Relaxed structures: I41/amd Sn(100) on F-43m ZnTe(110)

4 cells of Sn(100) on 3 of ZnTe(110), with [010] along [001]; the film is strained by +4.3% and +1.3% in the plane and −3.0% along its normal. The learned potential PET-MAD placed the film on the substrate, for up to three pairs of terminations. DFT then relaxed up to 6 Å on each side of the interface, with the rest of the substrate held and the rest of the film rigid, and the same atoms of each slab alone.

The strained slab of I41/amd Sn(100) alone (Sn32), relaxed in r2SCAN+rVV10:
32
Lattice="0 6.0853 0 -12.909 0 0 0 0 21.6" pbc="T T F"
Sn -11.78 0.936 6.723
Sn -8.559 0.93 6.722
Sn -5.325 0.943 6.722
Sn -2.106 0.95 6.722
Sn -11.764 3.979 6.721
Sn -8.53 3.973 6.721
Sn -5.308 3.986 6.722
Sn -2.075 3.993 6.721
Sn -10.146 0.93 9.4
Sn -6.919 0.935 9.398
Sn -3.692 0.945 9.399
Sn -0.465 0.94 9.398
Sn -10.166 3.974 9.397
Sn -6.939 3.978 9.398
Sn -3.712 3.988 9.396
Sn -0.485 3.983 9.398
Sn -11.871 0.931 12.249
Sn -8.643 0.931 12.249
Sn -5.416 0.931 12.249
Sn -2.189 0.931 12.249
Sn -11.663 3.978 12.247
Sn -8.436 3.978 12.247
Sn -5.209 3.978 12.247
Sn -1.982 3.978 12.247
Sn -10.155 0.944 14.929
Sn -6.928 0.944 14.929
Sn -3.7 0.944 14.929
Sn -0.473 0.944 14.929
Sn -10.151 3.986 14.924
Sn -6.924 3.986 14.924
Sn -3.697 3.986 14.924
Sn -0.47 3.986 14.924
